Relaxed point defects in TaSbO5 (P21/c)

Each is one defect in a periodic cell, named by the atoms that it adds and removes. Nearby atoms may have rearranged, and its site needn't be the most stable one. Unless it was free, the lattice is the bulk crystal's, which may come from another functional.

One Ta vacancy (O80Sb16Ta15, charge -5), loosely relaxed in r2SCAN:
111
Lattice="-2.6289 0 10.6419 -1.3144 -9.6693 5.3209 11.4912 0 5.304" pbc="T T T"
O 3.964 -0.791 2.401
O 1.178 -1.439 2.804
Ta 0.372 -4.823 3.79
O 2.235 -4.119 4.05
Sb 3.964 -0.046 4.154
O -0.564 -3.253 4.625
O 5.844 -0.801 4.648
O 3.307 -1.624 5.057
O 0.502 -5.724 5.518
O 0.487 -0.926 5.469
O 6.845 -3.135 5.569
O 4.369 -4.023 5.99
O 10.751 -1.566 6.003
Ta -0.2 -7.185 6.509
Sb 6.431 -4.789 6.482
Ta -0.209 -2.424 6.542
O 7.947 -0.695 6.635
O 1.569 -8.007 6.662
O 1.587 -3.16 6.653
Sb 3.293 -7.208 6.819
Sb 3.336 -2.414 6.794
O -1.195 -8.809 7.276
O 5.115 -6.467 7.335
O -1.193 -3.987 7.283
O 5.201 -1.582 7.311
O 2.596 -5.635 7.723
O 8.939 -3.256 7.722
O 2.663 -0.828 7.705
O -0.162 -1.507 8.142
O -0.199 -6.336 8.164
O 6.178 -4.036 8.234
O 3.643 -8.095 8.649
O 3.666 -3.237 8.639
O 10.139 -0.854 8.643
O 10.147 -5.707 8.844
Sb 5.544 -7.295 9.104
Sb 5.589 -2.451 9.137
Ta -0.855 -9.627 9.203
Ta -0.873 -4.826 9.232
Ta -0.934 -0.003 9.208
O 0.938 -8.901 9.325
Ta 9.057 -7.159 9.339
O 7.249 -6.487 9.338
O 0.917 -4.069 9.302
Ta 9.089 -2.473 9.251
O 7.289 -1.64 9.351
Sb 2.619 -0.054 9.444
Sb 2.645 -4.862 9.458
O -1.837 -8.117 9.909
O 4.52 -5.653 9.97
O -1.874 -3.282 9.967
O 4.52 -0.841 9.959
O 1.991 -6.437 10.374
O 8.421 -3.936 10.44
O 1.987 -1.632 10.374
O 8.43 -8.703 10.481
O -0.779 -5.745 10.814
O -0.804 -0.908 10.796
O 5.545 -8.036 10.863
O 5.547 -3.218 10.886
O 3.005 -8.842 11.294
O 3.003 -4.009 11.288
O 9.425 -6.396 11.356
O 9.469 -1.554 11.372
Sb 4.895 -9.605 11.796
Sb 4.89 -4.798 11.787
O 0.258 -8.013 11.935
Ta -1.589 -7.245 11.876
Ta -1.543 -2.434 11.888
O 6.621 -5.575 11.954
O 0.272 -3.164 11.967
O 6.604 -0.758 11.952
Ta 8.421 -9.597 12.089
Sb 1.95 -7.195 12.122
Ta 8.396 -4.79 12.069
Sb 1.982 -2.369 12.13
Ta 8.405 -0.085 12.085
O -2.52 -8.827 12.587
O 3.859 -6.431 12.61
O 3.868 -1.594 12.617
O -2.331 -3.927 12.702
O 1.324 -5.622 13.053
O 7.796 -3.293 13.081
O 7.791 -8.163 13.188
O 4.88 -8.844 13.537
O -1.471 -6.372 13.503
O 4.891 -4.032 13.524
O 2.335 -8.078 13.937
O 2.361 -3.221 13.948
O 8.794 -5.672 13.98
O 8.824 -0.808 13.955
Sb 4.252 -2.454 14.448
Sb 4.206 -7.267 14.463
O -0.41 -8.931 14.595
O 5.942 -6.507 14.557
O 5.945 -1.609 14.573
Sb 1.328 -4.886 14.825
Ta 7.716 -7.157 14.851
Ta 7.625 -2.605 14.884
O 3.208 -5.634 15.244
O -3.198 -8.096 15.28
O 6.938 -4.016 15.59
O 0.69 -6.491 15.704
O 7.096 -8.754 15.81
O 4.216 -8.095 16.166
O 1.676 -8.877 16.603
O 8.252 -6.499 16.57
Sb 3.564 -9.635 17.102
O 5.224 -5.892 17.274
O 6.454 -8.188 18.455
O 3.58 -8.877 18.849

One Ta vacancy (O80Sb16Ta15, charge -4, atomic moments summing to 0.8 μB), loosely relaxed in r2SCAN:
111
Lattice="-2.6289 0 10.6419 -1.3144 -9.6693 5.3209 11.4912 0 5.304" pbc="T T T"
O 3.974 -0.776 2.4
O 1.189 -1.449 2.804
Ta 0.362 -4.841 3.783
O 2.217 -4.105 4.041
Sb 3.966 -0.037 4.152
O -0.578 -3.273 4.619
O 5.849 -0.799 4.649
O 3.313 -1.617 5.06
O 0.499 -5.735 5.513
O 0.482 -0.94 5.463
O 6.839 -3.164 5.575
O 4.327 -4.011 5.981
O 10.755 -1.583 6.008
Ta -0.193 -7.195 6.512
Sb 6.236 -4.751 6.472
Ta -0.221 -2.435 6.534
O 7.948 -0.72 6.636
O 1.583 -8.003 6.668
O 1.582 -3.16 6.657
Sb 3.297 -7.199 6.812
Sb 3.303 -2.373 6.806
O -1.198 -8.822 7.275
O 5.176 -6.429 7.315
O -1.199 -3.998 7.283
O 5.194 -1.587 7.311
O 2.642 -5.616 7.718
O 8.888 -3.369 7.74
O 2.656 -0.79 7.712
O -0.169 -1.514 8.132
O -0.189 -6.342 8.163
O 6.163 -4.044 8.234
O 3.672 -8.065 8.638
O 3.668 -3.215 8.64
O 10.137 -0.893 8.628
O 10.14 -5.729 8.835
Sb 5.555 -7.282 9.131
Sb 5.58 -2.433 9.144
Ta -0.85 -9.644 9.198
Ta -0.866 -4.836 9.23
Ta 9.08 -2.508 9.237
Ta -0.931 -0.019 9.206
O 0.939 -8.901 9.326
O 7.269 -6.478 9.289
O 0.92 -4.068 9.299
O 7.291 -1.653 9.33
Ta 9.069 -7.194 9.355
Sb 2.644 -4.854 9.462
Sb 2.614 -0.03 9.457
O -1.841 -8.134 9.907
O 4.531 -5.645 9.968
O -1.878 -3.299 9.971
O 4.53 -0.794 9.965
O 2.004 -6.438 10.367
O 8.411 -3.941 10.449
O 2.004 -1.618 10.377
O 8.419 -8.722 10.479
O -0.776 -5.758 10.811
O -0.804 -0.92 10.793
O 5.561 -8.034 10.881
O 5.547 -3.208 10.884
O 3.022 -8.837 11.291
O 3.012 -4.005 11.29
O 9.427 -6.408 11.36
O 9.459 -1.57 11.356
Sb 4.908 -9.612 11.797
Sb 4.896 -4.789 11.791
O 0.268 -8.021 11.939
Ta -1.581 -7.259 11.871
O 6.616 -5.585 11.95
Ta -1.533 -2.444 11.887
O 6.601 -0.749 11.941
O 0.285 -3.163 11.969
Ta 8.425 -9.616 12.088
Sb 1.952 -7.198 12.112
Ta 8.396 -4.806 12.072
Sb 1.989 -2.358 12.131
Ta 8.411 -0.096 12.083
O -2.525 -8.837 12.584
O 3.859 -6.427 12.617
O 3.874 -1.582 12.622
O -2.337 -3.935 12.699
O 1.332 -5.617 13.038
O 7.789 -3.316 13.096
O 7.788 -8.182 13.183
O 4.885 -8.86 13.546
O -1.47 -6.38 13.498
O 4.885 -4.034 13.534
O 2.344 -8.062 13.946
O 8.797 -5.686 13.984
O 2.361 -3.218 13.954
O 8.82 -0.811 13.951
Sb 4.215 -7.279 14.446
Sb 4.256 -2.449 14.45
O -0.415 -8.921 14.609
O 5.941 -6.508 14.583
O 5.948 -1.615 14.586
Ta 7.721 -7.182 14.839
Sb 1.299 -4.872 14.792
Ta 7.627 -2.622 14.893
O -3.199 -8.108 15.281
O 3.206 -5.628 15.276
O 6.916 -4.021 15.623
O 0.699 -6.476 15.7
O 7.092 -8.763 15.808
O 4.234 -8.009 16.212
O 1.695 -8.846 16.611
O 8.252 -6.514 16.565
Sb 3.575 -9.606 17.11
O 5.278 -5.723 17.253
O 6.446 -8.178 18.439
O 3.589 -8.853 18.857

One Sb vacancy (O80Sb15Ta16, charge -5), loosely relaxed in r2SCAN:
111
Lattice="-2.6289 0 10.6419 -1.3144 -9.6693 5.3209 11.4912 0 5.304" pbc="T T T"
O 3.854 -0.872 2.407
O 1.08 -1.525 2.815
Ta 0.439 -4.825 3.888
O 2.219 -4.12 3.971
O -0.554 -3.266 4.618
O 5.82 -0.907 4.686
O 3.25 -1.535 5.046
O 0.435 -5.738 5.488
O 6.891 -3.314 5.548
O 0.444 -0.914 5.479
O 4.305 -3.959 5.946
O 10.751 -1.586 5.984
Ta -0.123 -7.321 6.529
Sb 6.148 -4.853 6.525
Ta -0.19 -2.44 6.548
O 1.636 -7.931 6.632
O 1.599 -3.107 6.628
O 7.982 -0.817 6.694
Ta 9.708 -0.044 6.71
Sb 3.353 -2.305 6.783
Sb 3.46 -7.181 6.936
O 5.23 -6.395 7.195
O -1.193 -8.837 7.285
O -1.205 -4 7.273
O 5.202 -1.53 7.321
O 2.613 -5.608 7.727
O 2.611 -0.789 7.75
O 9.101 -3.343 7.822
O -0.213 -6.347 8.131
O -0.214 -1.521 8.142
O 6.269 -3.939 8.195
O 3.536 -8.108 8.64
O 10.131 -5.695 8.627
O 3.662 -3.187 8.609
O 10.092 -0.851 8.654
Sb 5.53 -2.431 9.135
Ta -0.84 -9.642 9.203
Ta -0.826 -4.824 9.182
O 0.898 -8.951 9.296
O 7.43 -6.301 9.343
O 0.927 -4.093 9.29
O 7.295 -1.664 9.304
Sb 2.717 -9.657 9.426
Ta 8.904 -7.186 9.406
Ta 9.049 -2.363 9.403
Sb 2.687 -4.898 9.486
Sb 2.68 -0.047 9.509
O -1.864 -8.1 9.94
O -1.869 -3.281 9.932
O 4.441 -5.536 10.019
O 4.537 -0.819 10.034
O 1.862 -6.407 10.4
O 1.939 -1.602 10.39
O 8.428 -8.792 10.453
O 8.438 -3.879 10.485
O -0.884 -5.752 10.787
O -0.857 -0.946 10.796
O 5.647 -8.006 10.94
O 5.583 -3.179 10.89
O 2.951 -8.843 11.302
O 9.455 -6.424 11.314
O 2.929 -3.966 11.322
O 9.456 -1.561 11.308
Sb 4.87 -4.787 11.738
Sb 4.991 -9.482 11.76
Ta -1.502 -7.28 11.868
Ta -1.515 -2.462 11.863
O 6.683 -0.781 11.876
O 0.25 -8.004 11.958
O 6.625 -5.545 11.994
Ta 8.394 -4.916 12.012
O 0.236 -3.193 11.95
Sb 2.014 -7.227 12.104
Sb 1.98 -2.385 12.137
O -2.502 -8.822 12.617
O 3.854 -6.435 12.649
O -2.525 -3.999 12.598
O 3.813 -1.674 12.657
O 7.791 -8.18 13.119
O 1.276 -5.694 13.054
O 7.797 -3.364 13.12
O -1.504 -6.343 13.457
O 4.896 -4.049 13.505
O 4.88 -8.924 13.624
O 2.33 -8.079 13.955
O 8.775 -5.694 13.959
O 2.293 -3.299 13.97
O 8.773 -0.859 13.974
Ta -2.157 -9.636 14.541
Sb 4.222 -7.312 14.451
Sb 4.178 -2.5 14.466
O -0.39 -8.943 14.62
O 5.981 -6.517 14.594
O 5.962 -1.763 14.616
Ta 7.739 -7.233 14.705
Ta 7.738 -2.422 14.696
Sb 1.327 -4.936 14.807
O 3.228 -5.655 15.243
O -3.107 -8.129 15.306
O 7.142 -8.758 15.761
O 0.63 -6.447 15.768
O 7.138 -3.934 15.796
O 4.297 -8.043 16.19
O 1.694 -8.84 16.601
O 8.116 -6.413 16.626
Sb 3.607 -9.554 17.22
O 5.32 -5.562 17.253
Ta 7.059 -9.658 17.398
Ta 7.067 -4.883 17.398
O 6.426 -8.17 18.392
O 3.56 -8.95 18.926

One Sb vacancy (O80Sb15Ta16, charge -4, atomic moments summing to 0.8 μB), loosely relaxed in r2SCAN:
111
Lattice="-2.6289 0 10.6419 -1.3144 -9.6693 5.3209 11.4912 0 5.304" pbc="T T T"
O 3.837 -0.879 2.401
O 1.075 -1.521 2.816
Ta 0.438 -4.82 3.888
O 2.221 -4.113 3.974
O -0.565 -3.267 4.618
O 5.835 -0.868 4.677
O 3.265 -1.535 5.055
O 0.437 -5.738 5.488
O 0.441 -0.917 5.48
O 6.873 -3.289 5.562
O 4.297 -3.961 5.954
O 10.747 -1.581 5.985
Ta -0.122 -7.316 6.527
Sb 6.149 -4.849 6.53
O 1.636 -7.935 6.644
O 1.579 -3.124 6.63
Ta -0.209 -2.439 6.551
O 7.961 -0.784 6.657
Ta 9.724 -0.036 6.709
Sb 3.321 -2.327 6.788
Sb 3.451 -7.177 6.931
O 5.223 -6.392 7.175
O -1.205 -8.833 7.284
O -1.217 -4.001 7.277
O 5.189 -1.549 7.326
O 2.616 -5.612 7.743
O 2.624 -0.786 7.743
O 9.092 -3.338 7.82
O -0.218 -6.345 8.132
O -0.212 -1.522 8.143
O 6.26 -3.944 8.206
O 3.56 -8.152 8.613
O 10.132 -5.683 8.626
O 3.664 -3.187 8.618
O 10.078 -0.848 8.651
Ta -0.855 -9.649 9.205
Ta -0.832 -4.828 9.183
Sb 5.527 -2.44 9.158
O 0.882 -8.932 9.302
O 7.433 -6.306 9.342
O 0.924 -4.095 9.301
O 7.285 -1.656 9.29
Sb 2.677 -9.655 9.405
Ta 8.92 -7.181 9.398
Ta 9.043 -2.365 9.405
Sb 2.678 -4.892 9.5
Sb 2.684 -0.054 9.511
O -1.874 -8.102 9.939
O -1.876 -3.282 9.934
O 4.439 -5.515 10.033
O 4.551 -0.808 10.03
O 1.885 -6.427 10.4
O 1.95 -1.608 10.392
O 8.423 -8.782 10.457
O 8.421 -3.88 10.487
O 5.635 -8.068 10.843
O -0.881 -5.759 10.788
O -0.857 -0.948 10.796
O 5.588 -3.162 10.918
O 3.006 -8.838 11.289
O 9.449 -6.417 11.31
O 2.931 -3.958 11.336
O 9.448 -1.563 11.307
Sb 4.869 -4.764 11.749
Sb 4.913 -9.625 11.777
Ta -1.501 -7.281 11.872
Ta -1.514 -2.463 11.864
O 6.672 -0.773 11.891
O 0.261 -8.009 11.964
O 6.608 -5.575 11.979
Ta 8.386 -4.918 12.016
O 0.236 -3.197 11.954
Sb 2.013 -7.222 12.115
Sb 1.975 -2.386 12.139
O -2.501 -8.825 12.616
O 3.882 -6.457 12.624
O -2.527 -3.995 12.599
O 3.813 -1.643 12.675
O 7.772 -8.173 13.104
O 1.296 -5.683 13.056
O 7.782 -3.371 13.119
O 4.937 -8.847 13.524
O -1.503 -6.341 13.457
O 4.899 -4.057 13.521
O 2.357 -8.092 13.949
O 8.767 -5.697 13.958
O 2.307 -3.281 13.979
O 8.773 -0.859 13.974
Ta -2.155 -9.635 14.541
Sb 4.222 -7.292 14.457
Sb 4.192 -2.509 14.466
O -0.38 -8.945 14.628
O 5.98 -6.515 14.602
O 5.961 -1.76 14.626
Ta 7.74 -7.24 14.709
Ta 7.742 -2.423 14.694
Sb 1.323 -4.929 14.812
O 3.229 -5.649 15.241
O -3.097 -8.132 15.314
O 7.134 -8.764 15.756
O 0.635 -6.455 15.758
O 7.132 -3.929 15.796
O 4.306 -8.067 16.176
O 1.714 -8.847 16.613
O 8.118 -6.412 16.626
Sb 3.603 -9.549 17.254
O 5.317 -5.559 17.255
Ta 7.053 -9.653 17.401
Ta 7.07 -4.879 17.396
O 6.446 -8.156 18.384
O 3.688 -8.927 18.955

One interstitial O atom (O81Sb16Ta16, charge -2), loosely relaxed in r2SCAN:
113
Lattice="-2.6289 0 10.6419 -1.3144 -9.6693 5.3209 11.4912 0 5.304" pbc="T T T"
O 3.933 -0.794 2.371
O 1.085 -1.505 2.861
Ta 0.438 -4.781 3.968
O 2.236 -4.094 4.015
Sb 3.99 -0.072 4.14
O -0.707 -8.062 4.658
O -0.573 -3.248 4.689
O 5.868 -0.859 4.652
O 3.332 -1.667 5.025
O 0.438 -5.716 5.561
O 6.904 -3.297 5.56
O 0.413 -0.908 5.554
O 4.372 -3.999 5.914
O 10.742 -1.546 6.05
Sb 6.201 -4.87 6.49
Ta -0.145 -7.321 6.569
Sb 3.026 -7.325 6.732
O 1.569 -3.144 6.684
Ta -0.211 -2.378 6.695
O 7.961 -0.748 6.657
Sb 3.341 -2.416 6.773
Ta 9.729 -0.001 6.762
O 5.296 -6.519 7.24
O -1.208 -8.838 7.329
O -1.27 -3.927 7.345
O 5.252 -1.61 7.289
O 3.037 -5.496 7.621
O 1.402 -7.321 7.743
O 2.744 -0.817 7.653
O 9.079 -3.325 7.866
O -0.552 -6.306 8.186
O 6.232 -4.055 8.217
O -0.228 -1.433 8.245
O 3.695 -8.138 8.588
O 3.684 -3.195 8.634
O 10.082 -5.654 8.714
O 10.077 -0.837 8.713
Sb 5.52 -7.307 9.068
Sb 5.576 -2.478 9.112
Ta -0.883 -4.83 9.248
Ta -0.878 -9.654 9.274
O 7.238 -6.488 9.323
O 0.922 -4.142 9.267
O 7.295 -1.666 9.318
Ta 9.014 -7.174 9.436
Sb 2.674 -4.914 9.387
Sb 2.723 -0.087 9.411
O 0.903 -9.039 9.451
Ta 9.07 -2.384 9.462
O -1.886 -8.088 10.009
O 4.542 -5.666 9.966
O -1.93 -3.258 9.992
O 4.568 -0.838 9.968
O 1.994 -6.459 10.344
O 1.958 -1.607 10.352
O 8.357 -8.714 10.514
O 8.394 -3.893 10.519
O 5.561 -8.063 10.836
O -0.872 -0.984 10.8
O -0.9 -5.704 10.887
O 5.576 -3.214 10.87
O 3.007 -4.016 11.242
O 3.032 -8.857 11.274
O 9.395 -6.372 11.35
O 9.426 -1.544 11.384
Sb 4.918 -9.623 11.78
Sb 4.886 -4.785 11.764
O 0.272 -7.948 11.908
Ta -1.507 -7.247 11.937
Ta -1.513 -2.441 11.901
O 6.619 -5.57 11.969
O 0.269 -3.167 11.976
O 6.643 -0.728 11.987
Sb 2.017 -7.203 12.094
Ta 8.392 -4.856 12.109
Sb 2.008 -2.372 12.101
O 3.888 -6.428 12.61
O 3.878 -1.605 12.632
O -2.531 -8.777 12.726
O -2.536 -3.981 12.664
O 1.323 -5.645 13.025
O 7.734 -3.287 13.146
O 7.773 -8.163 13.183
O 4.947 -8.862 13.525
O -1.529 -6.331 13.545
O 4.917 -4.046 13.52
O 2.396 -8.084 13.908
O 2.359 -3.259 13.92
O 8.627 -5.609 14.065
O 8.771 -0.797 14.054
O -0.229 -8.956 14.258
Sb 4.237 -7.31 14.439
Sb 4.242 -2.505 14.469
O 5.958 -6.509 14.637
O 5.959 -1.682 14.645
Ta -2.028 -9.44 14.72
Ta 7.77 -2.348 14.73
Ta 7.734 -7.22 14.775
Sb 1.339 -4.907 14.78
O 3.226 -5.685 15.267
O 0.659 -6.478 15.677
O 7.087 -3.871 15.838
O 7.117 -8.728 15.874
O 4.281 -8.086 16.175
O -1.216 -8.307 16.33
O 1.686 -8.874 16.564
O 8.116 -6.385 16.698
Sb 3.581 -9.616 17.121
O 5.344 -5.589 17.301
Ta 7.094 -4.824 17.403
Ta 7.1 -9.667 17.484
O 6.407 -8.131 18.487
O 3.629 -8.901 18.877

One interstitial O atom (O81Sb16Ta16, charge -1, atomic moments summing to 0.9 μB), loosely relaxed in r2SCAN:
113
Lattice="-2.6289 0 10.6419 -1.3144 -9.6693 5.3209 11.4912 0 5.304" pbc="T T T"
O 3.925 -0.777 2.395
O 1.09 -1.496 2.841
Ta 0.45 -4.8 3.94
O 2.231 -4.089 4.001
Sb 3.983 -0.063 4.164
O -0.575 -3.265 4.665
O 5.868 -0.835 4.666
O 3.334 -1.663 5.046
O 0.462 -5.727 5.547
O 0.396 -0.927 5.53
O 6.896 -3.259 5.575
O 1.562 -8.227 5.776
O 4.35 -4.001 5.95
O 10.75 -1.554 6.029
Ta -0.141 -7.317 6.538
Sb 6.194 -4.831 6.494
Ta -0.205 -2.426 6.626
O 1.575 -3.151 6.675
O 7.959 -0.742 6.651
Ta 9.73 -0.012 6.747
Sb 3.16 -7.255 6.787
Sb 3.332 -2.39 6.799
O -1.2 -8.826 7.311
O 5.214 -6.475 7.284
O -1.264 -3.951 7.319
O 5.226 -1.592 7.315
O 1.427 -7.588 7.691
O 2.836 -5.51 7.665
O 2.685 -0.807 7.686
O 9.076 -3.335 7.839
O -0.417 -6.278 8.149
O 6.225 -4.045 8.231
O -0.241 -1.481 8.196
O 3.707 -8.114 8.621
O 3.676 -3.199 8.648
O 10.085 -5.669 8.695
O 10.077 -0.847 8.688
Sb 5.535 -7.302 9.109
Sb 5.563 -2.467 9.133
Ta -0.861 -4.826 9.234
Ta -0.88 -9.654 9.26
O 7.259 -6.488 9.311
O 0.919 -4.092 9.312
O 7.291 -1.666 9.311
Ta 9.03 -7.198 9.412
Sb 2.664 -4.875 9.445
Ta 9.06 -2.393 9.431
Sb 2.693 -0.06 9.437
O 0.889 -9.044 9.518
O -1.887 -8.091 9.984
O 4.536 -5.654 9.982
O -1.913 -3.26 9.979
O 4.55 -0.824 9.981
O 1.979 -6.449 10.353
O 1.953 -1.589 10.375
O 8.393 -8.729 10.491
O 8.401 -3.912 10.491
O -0.869 -0.961 10.799
O 5.577 -8.049 10.872
O -0.892 -5.726 10.858
O 5.577 -3.206 10.889
O 3.03 -8.842 11.293
O 9.426 -6.393 11.335
O 3.01 -3.997 11.277
O 9.413 -1.564 11.353
Sb 4.914 -9.612 11.8
Sb 4.894 -4.777 11.79
Ta -1.511 -7.26 11.914
Ta -1.517 -2.455 11.899
O 0.266 -7.956 11.95
O 6.625 -5.574 11.968
O 0.268 -3.152 11.986
O 6.632 -0.733 11.976
Sb 2.008 -7.192 12.111
Ta 8.404 -4.868 12.081
Sb 2.002 -2.349 12.124
Ta 8.408 -0.013 12.099
O 3.881 -6.421 12.628
O -2.54 -3.988 12.647
O 3.873 -1.585 12.649
O -2.544 -8.804 12.657
O 1.319 -5.631 13.035
O 7.745 -3.311 13.135
O 7.776 -8.166 13.155
O 4.938 -8.858 13.548
O -1.536 -6.336 13.519
O 4.919 -4.036 13.542
O 2.375 -8.073 13.931
O 2.358 -3.239 13.941
O 8.682 -5.638 14.032
O 8.785 -0.818 14.022
O -0.315 -8.954 14.353
Sb 4.234 -7.299 14.456
Sb 4.244 -2.483 14.478
Ta -2.114 -9.574 14.612
O 5.963 -6.502 14.63
O 5.971 -1.677 14.64
Ta 7.737 -7.217 14.743
Ta 7.766 -2.375 14.719
Sb 1.345 -4.881 14.786
O -3.266 -8.086 15.278
O 3.23 -5.663 15.285
O 0.675 -6.441 15.704
O 7.103 -8.737 15.828
O 7.092 -3.89 15.818
O 4.27 -8.058 16.2
O 1.691 -8.85 16.589
O 8.111 -6.394 16.675
Sb 3.579 -9.607 17.129
O 5.321 -5.588 17.299
Ta 7.082 -4.846 17.389
O 6.427 -8.152 18.47
O 3.636 -8.875 18.881

One interstitial Ta atom (O80Sb16Ta17, charge +5), loosely relaxed in r2SCAN:
113
Lattice="-2.6289 0 10.6419 -1.3144 -9.6693 5.3209 11.4912 0 5.304" pbc="T T T"
O 3.906 -0.759 2.38
O 1.098 -1.516 2.893
Ta 0.44 -4.72 3.655
O 2.203 -4.112 3.977
Sb 3.956 -0.046 4.145
O -0.516 -3.238 4.652
O 5.821 -0.814 4.673
O 3.243 -1.615 5.032
O 0.514 -5.739 5.465
O 6.869 -3.206 5.596
O 0.569 -0.782 5.565
O 4.28 -4.003 5.978
O 10.729 -1.567 5.962
Ta -0.281 -7.552 6.402
Ta -0.351 -2.145 6.431
Sb 6.173 -4.774 6.488
O 1.559 -7.957 6.625
O 1.575 -3.147 6.596
O 7.896 -0.768 6.613
Ta 9.626 -0.055 6.716
Sb 3.378 -7.31 6.76
Sb 3.388 -2.32 6.786
Ta 0.899 -4.901 7.08
O -0.887 -4.011 7.25
O -1.229 -8.888 7.31
O 5.137 -6.417 7.345
O 5.193 -1.588 7.351
O 9.076 -3.356 7.74
O 2.574 -0.836 7.687
O 2.606 -5.642 7.757
O -0.124 -6.306 7.978
O 6.225 -4.055 8.248
O -0.207 -1.571 8.195
O 3.636 -8.054 8.623
O 10.081 -5.659 8.628
O 3.649 -3.268 8.635
O 10.079 -0.864 8.649
O 0.939 -4.225 9.112
Ta -0.831 -9.604 9.208
Sb 5.527 -7.319 9.153
Sb 5.545 -2.498 9.178
Ta -0.812 -0.019 9.158
O 0.91 -8.886 9.269
O 7.251 -6.473 9.306
Ta 9.028 -2.414 9.309
O 7.282 -1.696 9.295
Ta 8.994 -7.165 9.389
Ta -1.018 -4.823 9.383
Sb 2.669 -0.098 9.438
Sb 2.734 -4.858 9.62
O -1.859 -8.09 9.958
O 4.547 -5.654 10.029
O -1.846 -3.239 9.984
O 4.532 -0.856 9.99
O 1.958 -6.435 10.391
O 1.957 -1.649 10.361
O 8.452 -8.717 10.475
O 8.484 -3.928 10.467
O 5.573 -8.039 10.909
O -0.808 -5.747 10.897
O 5.598 -3.246 10.932
O -0.896 -0.794 10.863
O 2.984 -8.84 11.288
O 9.506 -6.416 11.301
O 9.394 -1.537 11.302
O 3.016 -3.987 11.369
Sb 4.856 -9.595 11.812
Ta -1.508 -7.341 11.909
Sb 4.911 -4.789 11.88
O 0.248 -3.131 11.917
Ta -1.479 -2.32 11.879
O 0.259 -8.006 11.972
O 6.66 -5.601 11.99
Ta 8.382 -4.879 12.035
O 6.61 -0.781 11.976
Sb 1.996 -7.204 12.146
Sb 1.984 -2.328 12.145
O -2.538 -8.856 12.614
O -2.526 -3.956 12.559
O 3.876 -6.423 12.675
O 3.859 -1.59 12.662
O 1.279 -5.644 13.035
O 7.792 -8.177 13.112
O 7.956 -3.357 13.126
O -1.546 -6.359 13.488
O 4.931 -8.875 13.57
O 4.957 -4.029 13.613
O 2.344 -8.098 13.959
O 8.874 -5.695 13.977
O 2.331 -3.233 13.957
O 8.765 -0.835 13.96
Sb 4.225 -7.324 14.49
Sb 4.203 -2.465 14.487
O -0.387 -8.954 14.612
O 5.975 -6.524 14.637
O 5.959 -1.669 14.596
Ta 7.709 -7.284 14.734
Ta 7.699 -2.364 14.717
Sb 1.342 -4.886 14.771
O -3.172 -8.078 15.199
O 3.184 -5.673 15.327
O 7.115 -3.93 15.731
O 7.106 -8.772 15.78
O 0.578 -6.387 15.756
O 4.25 -8.071 16.241
O 1.687 -8.891 16.592
O 8.142 -6.4 16.618
Sb 3.561 -9.645 17.138
O 5.274 -5.608 17.254
Ta 7.018 -4.904 17.302
Ta 6.986 -9.636 17.432
O 6.405 -8.117 18.423
O 3.591 -8.87 18.878

One interstitial Sb atom (O80Sb17Ta16, charge +5), loosely relaxed in r2SCAN:
113
Lattice="-2.6289 0 10.6419 -1.3144 -9.6693 5.3209 11.4912 0 5.304" pbc="T T T"
O 3.908 -0.761 2.375
O 1.103 -1.505 2.898
Ta 0.453 -4.728 3.705
O 2.215 -4.103 3.966
Sb 3.96 -0.048 4.139
O -0.527 -3.225 4.653
O 5.823 -0.816 4.667
O 3.245 -1.618 5.026
O 0.542 -5.716 5.501
O 6.871 -3.207 5.591
O 0.57 -0.778 5.563
O 4.286 -4.011 5.97
O 10.731 -1.566 5.97
Ta -0.264 -7.533 6.399
Ta -0.367 -2.132 6.418
Sb 6.184 -4.779 6.482
O 1.566 -7.963 6.628
O 1.567 -3.163 6.561
O 7.904 -0.764 6.611
Sb 3.377 -7.309 6.741
Ta 9.633 -0.049 6.718
Sb 3.391 -2.337 6.773
Sb 0.885 -4.861 7.171
O -1.222 -8.867 7.313
O 5.139 -6.419 7.337
O -0.923 -4.001 7.255
O 5.192 -1.592 7.342
O 2.618 -5.631 7.729
O 9.07 -3.349 7.738
O 2.569 -0.855 7.675
O -0.127 -6.307 8.008
O 6.225 -4.057 8.242
O -0.209 -1.571 8.191
O 3.636 -8.049 8.612
O 10.081 -5.655 8.644
O 3.65 -3.274 8.628
O 10.083 -0.856 8.649
Sb 5.53 -7.327 9.143
O 0.951 -4.206 9.091
Ta -0.826 -9.588 9.205
Sb 5.548 -2.498 9.171
Ta -0.812 -0.031 9.167
O 0.917 -8.881 9.274
O 7.249 -6.474 9.303
Ta 9.028 -2.403 9.302
O 7.28 -1.688 9.289
Ta 8.994 -7.158 9.397
Ta -1.066 -4.843 9.392
Sb 2.667 -0.108 9.425
Sb 2.756 -4.862 9.617
O -1.86 -8.085 9.964
O 4.556 -5.66 10.023
O -1.851 -3.241 9.993
O 4.531 -0.861 9.981
O 1.955 -6.428 10.379
O 1.958 -1.656 10.354
O 8.46 -8.715 10.474
O 8.473 -3.919 10.457
O 5.576 -8.042 10.901
O -0.812 -5.74 10.914
O 5.597 -3.247 10.924
O -0.9 -0.807 10.865
O 2.987 -8.838 11.28
O 9.501 -6.41 11.305
O 9.38 -1.531 11.302
O 3.022 -3.99 11.363
Sb 4.86 -9.597 11.807
Ta -1.514 -7.342 11.924
Sb 4.922 -4.792 11.879
O 0.249 -3.135 11.914
Ta -1.484 -2.334 11.897
O 0.258 -8.003 11.969
O 6.672 -5.596 11.987
Ta 8.396 -4.867 12.024
O 6.604 -0.783 11.978
Sb 1.997 -7.204 12.135
Sb 1.984 -2.331 12.139
O -2.541 -8.858 12.618
O -2.526 -3.956 12.587
O 3.879 -6.425 12.666
O 3.859 -1.594 12.656
O 1.285 -5.643 13.024
O 7.791 -8.176 13.116
O 7.958 -3.355 13.133
O -1.553 -6.36 13.502
O 4.932 -8.878 13.564
O 4.963 -4.029 13.61
O 2.343 -8.107 13.946
O 8.847 -5.699 13.995
O 2.336 -3.236 13.95
O 8.761 -0.834 13.966
Sb 4.22 -7.328 14.482
Sb 4.204 -2.467 14.482
O -0.386 -8.96 14.608
O 5.968 -6.528 14.635
O 5.959 -1.67 14.598
Ta 7.695 -7.298 14.745
Ta 7.697 -2.367 14.725
Sb 1.347 -4.89 14.763
O -3.16 -8.066 15.205
O 3.192 -5.674 15.318
O 0.595 -6.407 15.727
O 7.12 -3.931 15.742
O 7.097 -8.78 15.787
O 4.246 -8.075 16.234
O 1.685 -8.898 16.582
O 8.141 -6.404 16.626
Sb 3.556 -9.649 17.129
O 5.287 -5.606 17.259
Ta 7.033 -4.901 17.319
Ta 6.976 -9.633 17.449
O 6.403 -8.111 18.428
O 3.592 -8.876 18.871
